Relaxed structures from a DFT study of interstitial B at the basal ⟨a⟩ edge dislocation in Co (P63/mmc)

They can include metastable forms and reference structures, such as a clean host or a free molecule. Learned potentials proposed many of the starting structures, and made any amorphous part.

The defect in the dipole's cell (BCo744, net moment 1232.9 μB), relaxed in RPBE with the first 496 atoms held:
745
Lattice="39.1538 0 0 0.0682 24.4975 2.1788 0 0 8.7151" pbc="T T T"
Co 9.427 5.296 0.511
Co 12.111 5.293 0.528
Co 4.012 5.225 0.642
Co 6.728 5.303 0.561
Co 14.832 5.261 0.603
Co 38.115 0.956 0.746
Co 1.569 1.085 0.725
Co 17.309 1.12 0.718
Co 4.181 1.202 0.7
Co 14.694 1.227 0.691
Co 6.795 1.272 0.68
Co 9.428 1.291 0.673
Co 12.07 1.279 0.676
Co 30.311 4.782 0.713
Co 32.853 4.818 0.712
Co 22.678 4.904 0.705
Co 35.397 4.888 0.71
Co 20.113 5.01 0.694
Co 37.952 4.985 0.704
Co 1.378 5.101 0.686
Co 17.511 5.135 0.667
Co 35.516 0.841 0.763
Co 5.88 9.446 0.857
Co 10.704 9.447 0.927
Co 8.297 9.457 0.914
Co 13.114 9.45 0.887
Co 8.098 3.301 1.234
Co 10.758 3.294 1.22
Co 2.815 3.167 1.345
Co 16.056 3.208 1.316
Co 5.452 3.277 1.287
Co 13.414 3.287 1.257
Co 34.178 2.823 1.438
Co 36.756 2.914 1.421
Co 0.197 3.033 1.391
Co 18.688 3.068 1.37
Co 26.546 6.84 1.409
Co 29.05 6.818 1.407
Co 31.555 6.834 1.409
Co 24.046 6.899 1.417
Co 34.058 6.886 1.416
Co 21.556 6.989 1.432
Co 36.555 6.968 1.428
Co 39.034 7.077 1.449
Co 31.516 10.929 1.363
Co 33.972 10.98 1.388
Co 21.711 11.099 1.433
Co 36.426 11.074 1.426
Co 36.335 15.195 1.408
Co 19.091 7.109 1.463
Co 2.326 7.209 1.496
Co 16.668 7.256 1.538
Co 19.27 11.233 1.478
Co 38.873 11.199 1.466
Co 2.159 11.333 1.507
Co 16.831 11.371 1.524
Co 38.774 15.333 1.453
Co 2.073 15.455 1.482
Co 4.541 15.55 1.504
Co 16.923 15.485 1.489
Co 7.018 15.61 1.521
Co 9.498 15.634 1.53
Co 11.977 15.621 1.527
Co 14.454 15.571 1.511
Co 4.726 7.351 1.606
Co 4.603 11.448 1.552
Co 7.053 11.51 1.598
Co 9.497 11.519 1.625
Co 11.937 11.513 1.614
Co 14.385 11.471 1.573
Co 7.105 7.394 1.748
Co 14.284 7.38 1.679
Co 9.499 7.357 1.81
Co 11.901 7.366 1.789
Co 8.084 5.301 2.708
Co 10.768 5.293 2.689
Co 13.466 5.29 2.739
Co 2.685 5.163 2.847
Co 16.184 5.202 2.819
Co 5.364 5.279 2.782
Co 24.104 8.946 2.848
Co 26.58 8.887 2.831
Co 29.059 8.865 2.824
Co 31.539 8.88 2.83
Co 34.017 8.931 2.846
Co 33.962 13.03 2.791
Co 36.408 13.135 2.837
Co 36.248 17.255 2.838
Co 36.815 0.895 2.934
Co 0.264 1.021 2.915
Co 2.875 1.147 2.892
Co 5.487 1.244 2.867
Co 16.001 1.18 2.883
Co 8.109 1.286 2.854
Co 10.75 1.288 2.852
Co 13.384 1.26 2.861
Co 31.582 4.795 2.891
Co 34.124 4.849 2.89
Co 36.673 4.933 2.886
Co 0.084 5.042 2.875
Co 21.398 4.954 2.88
Co 18.818 5.07 2.862
Co 21.639 9.041 2.872
Co 36.488 9.019 2.867
Co 38.945 9.135 2.894
Co 19.189 9.169 2.905
Co 2.234 9.27 2.934
Co 38.848 13.268 2.879
Co 2.138 13.397 2.919
Co 16.854 13.429 2.932
Co 38.682 17.392 2.898
Co 2 17.507 2.923
Co 4.494 17.596 2.936
Co 14.507 17.618 2.94
Co 6.996 17.656 2.944
Co 9.501 17.681 2.947
Co 12.005 17.668 2.946
Co 1.774 21.559 2.94
Co 4.356 21.657 2.92
Co 6.929 21.723 2.91
Co 12.077 21.736 2.91
Co 14.652 21.68 2.919
Co 9.502 21.751 2.907
Co 16.754 9.315 2.956
Co 4.665 9.403 2.997
Co 14.325 9.43 3.032
Co 4.591 13.5 2.958
Co 14.402 13.522 2.971
Co 7.047 13.562 2.987
Co 9.499 13.581 2.998
Co 11.949 13.57 2.994
Co 38.328 21.434 2.974
Co 9.501 9.449 3.107
Co 7.091 9.462 3.068
Co 11.908 9.45 3.091
Co 6.774 3.299 3.437
Co 9.428 3.297 3.399
Co 12.088 3.293 3.412
Co 1.503 3.099 3.549
Co 17.375 3.14 3.523
Co 4.133 3.23 3.496
Co 14.736 3.26 3.465
Co 35.466 2.864 3.609
Co 38.051 2.971 3.586
Co 27.798 6.824 3.586
Co 30.302 6.821 3.586
Co 22.799 6.94 3.602
Co 25.295 6.865 3.591
Co 32.807 6.855 3.591
Co 35.308 6.923 3.6
Co 20.319 7.046 3.622
Co 37.798 7.02 3.615
Co 1.109 7.141 3.646
Co 32.744 10.949 3.552
Co 35.2 11.022 3.585
Co 37.65 11.134 3.625
Co 20.49 11.164 3.634
Co 37.553 15.265 3.612
Co 0.845 15.397 3.647
Co 3.142 19.59 3.646
Co 15.861 19.616 3.647
Co 5.689 19.667 3.643
Co 8.231 19.712 3.642
Co 10.772 19.718 3.642
Co 13.314 19.685 3.644
Co 36.955 23.383 3.635
Co 0.411 23.512 3.613
Co 3.012 23.633 3.595
Co 5.606 23.722 3.579
Co 13.402 23.739 3.573
Co 15.998 23.662 3.589
Co 8.2 23.768 3.565
Co 10.802 23.773 3.561
Co 17.873 7.18 3.671
Co 3.531 7.281 3.721
Co 0.939 11.266 3.665
Co 18.051 11.304 3.68
Co 3.38 11.396 3.708
Co 15.61 11.429 3.727
Co 3.305 15.506 3.672
Co 15.69 15.533 3.68
Co 5.779 15.585 3.692
Co 8.258 15.627 3.706
Co 10.738 15.632 3.709
Co 13.216 15.601 3.699
Co 37.147 19.369 3.677
Co 0.583 19.487 3.654
Co 15.473 7.331 3.782
Co 5.828 11.487 3.755
Co 8.277 11.519 3.794
Co 10.717 11.517 3.803
Co 13.16 11.499 3.775
Co 5.916 7.396 3.861
Co 13.095 7.382 3.925
Co 8.299 7.373 3.97
Co 10.701 7.354 3.988
Co 6.728 5.302 4.919
Co 9.427 5.296 4.868
Co 12.111 5.294 4.886
Co 14.694 1.227 5.049
Co 6.795 1.272 5.037
Co 9.428 1.291 5.031
Co 12.07 1.279 5.034
Co 1.378 5.101 5.043
Co 17.511 5.135 5.024
Co 4.011 5.226 4.999
Co 14.831 5.261 4.96
Co 25.342 8.911 5.017
Co 27.82 8.871 5.004
Co 30.299 8.868 5.004
Co 32.779 8.901 5.016
Co 22.87 8.989 5.038
Co 35.254 8.971 5.035
Co 35.186 13.076 4.993
Co 37.628 13.2 5.037
Co 35.516 0.841 5.121
Co 38.115 0.956 5.104
Co 1.569 1.085 5.083
Co 17.309 1.12 5.075
Co 4.181 1.202 5.058
Co 30.311 4.782 5.07
Co 32.853 4.818 5.07
Co 22.678 4.904 5.063
Co 35.397 4.888 5.068
Co 20.113 5.01 5.052
Co 37.952 4.985 5.061
Co 20.412 9.102 5.065
Co 37.719 9.074 5.058
Co 1.014 9.201 5.09
Co 17.97 9.241 5.106
Co 3.45 9.34 5.14
Co 0.915 13.334 5.078
Co 18.077 13.368 5.088
Co 3.363 13.453 5.117
Co 15.628 13.481 5.131
Co 37.459 17.326 5.054
Co 0.76 17.452 5.092
Co 3.245 17.555 5.109
Co 5.744 17.63 5.119
Co 13.257 17.647 5.123
Co 15.755 17.58 5.113
Co 8.248 17.673 5.125
Co 10.753 17.679 5.126
Co 0.477 21.499 5.134
Co 3.067 21.612 5.108
Co 15.941 21.639 5.106
Co 5.642 21.695 5.093
Co 8.215 21.742 5.087
Co 10.789 21.749 5.087
Co 13.364 21.713 5.092
Co 5.88 9.446 5.214
Co 15.539 9.382 5.171
Co 13.114 9.45 5.245
Co 5.819 13.536 5.153
Co 8.274 13.576 5.174
Co 10.724 13.579 5.176
Co 13.175 13.552 5.164
Co 37.018 21.367 5.176
Co 10.704 9.447 5.285
Co 8.297 9.457 5.272
Co 5.452 3.278 5.645
Co 8.099 3.301 5.591
Co 10.759 3.294 5.577
Co 13.414 3.287 5.615
Co 0.197 3.033 5.748
Co 18.688 3.068 5.727
Co 2.815 3.167 5.703
Co 16.056 3.208 5.674
Co 31.516 10.929 5.72
Co 33.972 10.98 5.746
Co 6.902 23.75 5.75
Co 9.5 23.775 5.739
Co 12.103 23.761 5.744
Co 34.178 2.823 5.795
Co 36.756 2.914 5.778
Co 26.546 6.84 5.767
Co 29.05 6.818 5.765
Co 31.555 6.834 5.767
Co 24.046 6.899 5.774
Co 34.058 6.886 5.774
Co 21.556 6.989 5.789
Co 36.555 6.968 5.786
Co 19.091 7.109 5.82
Co 39.034 7.077 5.806
Co 21.711 11.099 5.791
Co 36.426 11.074 5.784
Co 19.27 11.233 5.835
Co 38.873 11.199 5.823
Co 36.335 15.195 5.766
Co 38.774 15.333 5.81
Co 2.073 15.455 5.839
Co 16.923 15.485 5.847
Co 38.447 19.429 5.842
Co 1.865 19.542 5.828
Co 4.416 19.633 5.823
Co 6.96 19.694 5.821
Co 9.501 19.72 5.82
Co 12.043 19.706 5.822
Co 14.587 19.655 5.824
Co 38.261 23.447 5.803
Co 1.712 23.575 5.783
Co 4.309 23.683 5.766
Co 14.7 23.706 5.76
Co 2.326 7.209 5.854
Co 16.668 7.256 5.895
Co 2.159 11.333 5.865
Co 4.603 11.448 5.91
Co 16.831 11.371 5.882
Co 14.385 11.471 5.93
Co 4.541 15.55 5.861
Co 7.018 15.61 5.879
Co 9.498 15.634 5.888
Co 11.977 15.621 5.884
Co 14.454 15.571 5.869
Co 4.726 7.352 5.964
Co 14.284 7.38 6.036
Co 7.053 11.51 5.956
Co 9.497 11.519 5.982
Co 11.937 11.513 5.972
Co 7.105 7.393 6.106
Co 11.901 7.366 6.147
Co 9.498 7.357 6.167
Co 10.768 5.293 7.047
Co 5.364 5.28 7.14
Co 8.084 5.301 7.065
Co 13.467 5.29 7.097
Co 33.962 13.03 7.148
Co 2.875 1.147 7.249
Co 5.487 1.244 7.225
Co 16.001 1.18 7.24
Co 8.109 1.286 7.211
Co 10.75 1.288 7.21
Co 13.385 1.26 7.218
Co 31.582 4.795 7.249
Co 34.124 4.849 7.248
Co 36.673 4.933 7.244
Co 0.084 5.042 7.233
Co 21.398 4.954 7.237
Co 18.818 5.07 7.22
Co 2.685 5.163 7.205
Co 16.184 5.202 7.176
Co 24.104 8.946 7.205
Co 26.58 8.887 7.188
Co 29.059 8.865 7.181
Co 31.539 8.88 7.188
Co 34.017 8.931 7.204
Co 21.639 9.041 7.229
Co 36.488 9.019 7.225
Co 36.408 13.135 7.194
Co 38.848 13.268 7.237
Co 36.248 17.255 7.195
Co 36.815 0.895 7.292
Co 0.264 1.021 7.273
Co 38.945 9.135 7.252
Co 19.189 9.169 7.262
Co 2.234 9.27 7.291
Co 16.754 9.314 7.314
Co 2.138 13.397 7.276
Co 16.854 13.429 7.289
Co 4.591 13.5 7.315
Co 14.402 13.522 7.328
Co 7.047 13.562 7.345
Co 38.682 17.392 7.256
Co 2 17.507 7.28
Co 4.494 17.596 7.293
Co 14.507 17.618 7.297
Co 6.996 17.656 7.302
Co 9.501 17.681 7.305
Co 12.005 17.668 7.304
Co 38.328 21.434 7.332
Co 1.774 21.558 7.298
Co 4.356 21.658 7.278
Co 6.929 21.723 7.268
Co 12.077 21.736 7.267
Co 14.652 21.68 7.276
Co 9.502 21.751 7.265
Co 4.665 9.403 7.354
Co 14.325 9.43 7.389
Co 7.091 9.461 7.426
Co 11.908 9.45 7.449
Co 9.499 13.581 7.356
Co 11.949 13.57 7.351
Co 9.501 9.449 7.464
Co 6.773 3.299 7.794
Co 9.428 3.296 7.756
Co 12.088 3.293 7.769
Co 14.736 3.26 7.823
Co 38.051 2.971 7.944
Co 1.503 3.099 7.906
Co 17.375 3.14 7.881
Co 4.133 3.23 7.853
Co 27.798 6.824 7.944
Co 30.302 6.821 7.944
Co 25.295 6.865 7.948
Co 32.807 6.855 7.948
Co 32.744 10.949 7.909
Co 35.2 11.022 7.943
Co 5.605 23.722 7.937
Co 13.402 23.739 7.93
Co 15.998 23.662 7.947
Co 8.2 23.768 7.922
Co 10.802 23.773 7.919
Co 35.466 2.864 7.967
Co 22.799 6.94 7.959
Co 35.308 6.923 7.958
Co 20.319 7.046 7.98
Co 37.798 7.02 7.973
Co 1.109 7.141 8.003
Co 17.873 7.18 8.028
Co 37.65 11.134 7.982
Co 20.49 11.164 7.992
Co 0.939 11.266 8.022
Co 18.051 11.304 8.037
Co 37.553 15.265 7.969
Co 0.845 15.397 8.005
Co 3.305 15.506 8.03
Co 15.69 15.532 8.037
Co 5.779 15.585 8.049
Co 37.147 19.368 8.035
Co 0.583 19.487 8.012
Co 3.142 19.59 8.003
Co 15.861 19.616 8.005
Co 5.689 19.667 8
Co 8.231 19.712 7.999
Co 10.772 19.718 8
Co 13.314 19.685 8.001
Co 36.955 23.383 7.993
Co 0.411 23.512 7.971
Co 3.012 23.633 7.953
Co 3.531 7.281 8.078
Co 15.473 7.33 8.139
Co 3.38 11.396 8.066
Co 15.61 11.429 8.085
Co 5.828 11.487 8.112
Co 13.16 11.5 8.132
Co 8.258 15.627 8.063
Co 10.738 15.632 8.067
Co 13.216 15.601 8.056
Co 5.916 7.397 8.218
Co 8.276 11.519 8.152
Co 10.717 11.517 8.16
Co 8.298 7.372 8.327
Co 10.701 7.354 8.346
Co 13.095 7.382 8.282
Co 35.186 13.076 9.35
Co 25.342 8.911 9.374
Co 27.82 8.871 9.362
Co 30.299 8.868 9.361
Co 32.779 8.901 9.373
Co 22.87 8.989 9.395
Co 35.254 8.971 9.392
Co 20.412 9.102 9.423
Co 37.719 9.074 9.416
Co 1.014 9.201 9.448
Co 37.628 13.2 9.395
Co 0.915 13.334 9.435
Co 18.077 13.368 9.446
Co 37.459 17.326 9.411
Co 0.76 17.452 9.449
Co 5.642 21.695 9.45
Co 8.215 21.742 9.444
Co 10.789 21.749 9.444
Co 13.364 21.713 9.449
Co 17.97 9.241 9.464
Co 3.45 9.34 9.498
Co 15.539 9.382 9.529
Co 3.363 13.453 9.475
Co 5.819 13.536 9.511
Co 15.628 13.481 9.489
Co 8.274 13.576 9.531
Co 10.724 13.579 9.534
Co 13.175 13.551 9.521
Co 3.245 17.555 9.466
Co 5.744 17.63 9.477
Co 13.257 17.647 9.48
Co 15.755 17.58 9.471
Co 8.248 17.673 9.482
Co 10.753 17.679 9.484
Co 37.018 21.367 9.533
Co 0.477 21.499 9.492
Co 3.066 21.612 9.465
Co 15.941 21.639 9.463
Co 1.712 23.575 10.14
Co 4.309 23.683 10.124
Co 6.902 23.75 10.108
Co 14.7 23.706 10.117
Co 9.5 23.776 10.097
Co 12.103 23.761 10.102
Co 38.447 19.429 10.2
Co 1.865 19.542 10.185
Co 4.416 19.632 10.18
Co 6.96 19.694 10.178
Co 9.501 19.72 10.178
Co 12.043 19.706 10.179
Co 14.587 19.655 10.181
Co 38.261 23.447 10.16
Co 19.923 0.989 0.74
Co 25.227 4.827 0.709
Co 27.77 4.785 0.711
Co 27.725 0.729 0.79
Co 30.33 0.729 0.79
Co 25.128 0.773 0.775
Co 32.926 0.764 0.777
Co 22.53 0.864 0.757
Co 24.24 15.077 1.346
Co 33.905 15.074 1.346
Co 29.032 2.747 1.444
Co 23.882 2.837 1.429
Co 26.457 2.77 1.44
Co 31.606 2.767 1.444
Co 21.296 2.939 1.406
Co 26.615 10.933 1.366
Co 29.065 10.916 1.358
Co 24.161 10.994 1.392
Co 21.814 15.225 1.417
Co 19.376 15.364 1.459
B 26.39 19.956 2.265
Co 26.679 17.139 2.585
Co 29.092 17.108 2.569
Co 31.482 17.095 2.604
Co 29.069 12.976 2.734
Co 24.296 17.097 2.736
Co 33.856 17.121 2.726
Co 24.177 13.04 2.797
Co 26.629 12.98 2.751
Co 31.513 12.978 2.751
Co 21.735 13.16 2.841
Co 21.907 17.287 2.846
Co 23.829 0.812 2.943
Co 34.222 0.799 2.948
Co 21.226 0.924 2.927
Co 18.615 1.057 2.907
Co 26.499 4.802 2.889
Co 29.04 4.779 2.89
Co 23.954 4.862 2.886
Co 19.297 13.301 2.887
Co 19.47 17.423 2.9
Co 16.998 17.533 2.926
Co 17.228 21.59 2.933
Co 26.426 0.743 2.961
Co 29.029 0.723 2.969
Co 31.631 0.742 2.962
Co 22.442 21.325 3.007
Co 35.71 21.304 3.017
Co 19.82 21.468 2.96
Co 25.061 21.217 3.081
Co 27.784 21.21 3.117
Co 30.436 21.195 3.113
Co 33.08 21.208 3.067
Co 30.28 15.025 3.446
Co 27.868 15.05 3.44
Co 27.841 10.92 3.539
Co 30.29 10.917 3.537
Co 25.463 15.038 3.487
Co 32.694 15.036 3.492
Co 25.17 2.8 3.614
Co 27.744 2.754 3.622
Co 30.319 2.752 3.623
Co 32.892 2.792 3.62
Co 22.591 2.884 3.598
Co 19.995 3.002 3.569
Co 22.934 11.04 3.591
Co 25.388 10.958 3.556
Co 23.027 15.141 3.568
Co 35.121 15.128 3.559
Co 20.597 15.297 3.618
Co 21.208 23.413 3.623
Co 18.597 23.548 3.605
Co 18.152 15.428 3.654
Co 23.613 19.245 3.73
Co 34.513 19.247 3.729
Co 20.986 19.398 3.669
Co 18.409 19.518 3.653
Co 26.45 23.217 3.675
Co 29.102 23.203 3.674
Co 31.736 23.22 3.673
Co 23.822 23.286 3.65
Co 34.349 23.278 3.659
Co 31.815 19.187 3.814
Co 29.15 19.18 3.884
Co 26.475 19.118 4
Co 25.477 17.061 4.836
Co 27.883 17.12 4.755
Co 30.288 17.113 4.75
Co 32.67 17.09 4.836
Co 27.85 12.977 4.916
Co 30.29 12.97 4.918
Co 32.737 12.996 4.949
Co 25.403 13.006 4.953
Co 22.954 13.09 4.999
Co 20.516 13.231 5.043
Co 23.105 17.199 4.98
Co 35.047 17.184 4.97
Co 27.73 0.732 5.145
Co 30.333 0.729 5.145
Co 25.124 0.777 5.129
Co 32.928 0.766 5.133
Co 22.526 0.865 5.113
Co 19.921 0.991 5.096
Co 25.227 4.827 5.066
Co 27.77 4.785 5.069
Co 20.693 17.356 5.057
Co 18.238 17.481 5.094
Co 18.522 21.533 5.123
Co 34.396 21.247 5.22
Co 23.761 21.253 5.221
Co 21.127 21.401 5.158
Co 26.431 21.21 5.308
Co 29.11 21.202 5.298
Co 31.762 21.197 5.27
Co 26.668 15.037 5.643
Co 29.077 15.038 5.615
Co 31.485 15.027 5.644
Co 26.615 10.933 5.724
Co 29.065 10.915 5.716
Co 24.239 15.073 5.71
Co 33.907 15.072 5.704
Co 29.033 2.749 5.803
Co 23.881 2.838 5.787
Co 26.457 2.772 5.798
Co 31.606 2.768 5.801
Co 21.295 2.94 5.764
Co 24.161 10.993 5.751
Co 21.811 15.219 5.775
Co 19.375 15.364 5.817
Co 19.692 19.46 5.835
Co 17.132 19.57 5.827
Co 25.133 23.248 5.838
Co 27.778 23.21 5.85
Co 33.045 23.244 5.846
Co 22.516 23.349 5.811
Co 35.653 23.327 5.825
Co 19.901 23.482 5.791
Co 17.296 23.61 5.775
Co 33.164 19.203 5.946
Co 22.286 19.33 5.853
Co 35.842 19.306 5.876
Co 30.422 23.212 5.851
Co 25.011 19.205 5.968
Co 30.473 19.195 6.011
Co 27.792 19.202 6.067
Co 26.678 17.132 6.946
Co 29.082 17.137 6.91
Co 31.476 17.103 6.958
Co 26.628 12.98 7.109
Co 29.07 12.976 7.092
Co 31.512 12.979 7.11
Co 24.298 17.131 7.084
Co 33.854 17.121 7.084
Co 26.499 4.8 7.247
Co 29.04 4.778 7.248
Co 23.954 4.862 7.243
Co 24.177 13.041 7.157
Co 21.735 13.16 7.2
Co 19.298 13.3 7.245
Co 21.906 17.286 7.205
Co 26.426 0.744 7.318
Co 29.031 0.723 7.327
Co 31.632 0.745 7.319
Co 23.827 0.811 7.3
Co 34.222 0.8 7.306
Co 21.225 0.927 7.284
Co 18.615 1.058 7.265
Co 19.47 17.422 7.258
Co 16.998 17.533 7.283
Co 19.818 21.471 7.316
Co 17.228 21.59 7.29
Co 25.086 21.213 7.422
Co 33.083 21.212 7.424
Co 22.431 21.335 7.36
Co 35.711 21.304 7.373
Co 27.778 21.208 7.474
Co 30.446 21.204 7.465
Co 25.458 15.042 7.844
Co 27.87 15.041 7.797
Co 30.278 15.041 7.802
Co 32.693 15.04 7.849
Co 19.994 3.003 7.927
Co 27.841 10.92 7.897
Co 30.29 10.917 7.895
Co 22.934 11.04 7.949
Co 25.388 10.958 7.914
Co 23.028 15.15 7.923
Co 35.121 15.128 7.917
Co 25.17 2.798 7.973
Co 27.744 2.752 7.98
Co 30.32 2.753 7.982
Co 32.893 2.792 7.979
Co 22.59 2.885 7.956
Co 20.597 15.295 7.977
Co 18.152 15.427 8.012
Co 23.596 19.269 8.045
Co 20.981 19.4 8.021
Co 18.408 19.518 8.008
Co 26.45 23.239 8.007
Co 29.104 23.212 8.027
Co 31.738 23.225 8.03
Co 23.822 23.295 7.999
Co 34.349 23.28 8.015
Co 21.205 23.417 7.98
Co 18.597 23.549 7.962
Co 34.513 19.248 8.083
Co 26.4 19.184 8.204
Co 29.148 19.21 8.186
Co 31.813 19.194 8.159
Co 27.874 17.121 9.091
Co 30.274 17.134 9.107
Co 25.493 17.075 9.183
Co 32.661 17.098 9.193
Co 25.405 13.008 9.31
Co 27.849 12.977 9.274
Co 30.29 12.974 9.275
Co 32.737 12.997 9.307
Co 23.107 17.211 9.331
Co 35.045 17.185 9.326
Co 22.953 13.094 9.356
Co 20.516 13.231 9.401
Co 20.694 17.358 9.416
Co 18.237 17.481 9.451
Co 26.424 21.272 9.541
Co 21.118 21.407 9.514
Co 18.519 21.535 9.48
Co 29.146 21.224 9.641
Co 31.773 21.203 9.625
Co 23.731 21.287 9.555
Co 34.4 21.25 9.576
Co 26.668 15.044 10.001
Co 29.075 15.04 9.97
Co 31.483 15.031 9.999
Co 17.295 23.611 10.133
Co 24.77 19.147 10.226
Co 22.251 19.336 10.214
Co 35.843 19.307 10.234
Co 19.682 19.462 10.193
Co 17.13 19.57 10.185
Co 27.787 23.212 10.206
Co 30.432 23.217 10.215
Co 33.049 23.247 10.205
Co 25.119 23.251 10.194
Co 35.654 23.329 10.183
Co 22.507 23.354 10.173
Co 19.898 23.485 10.15
Co 33.184 19.207 10.3
Co 28.036 19.143 10.359
Co 30.53 19.197 10.373
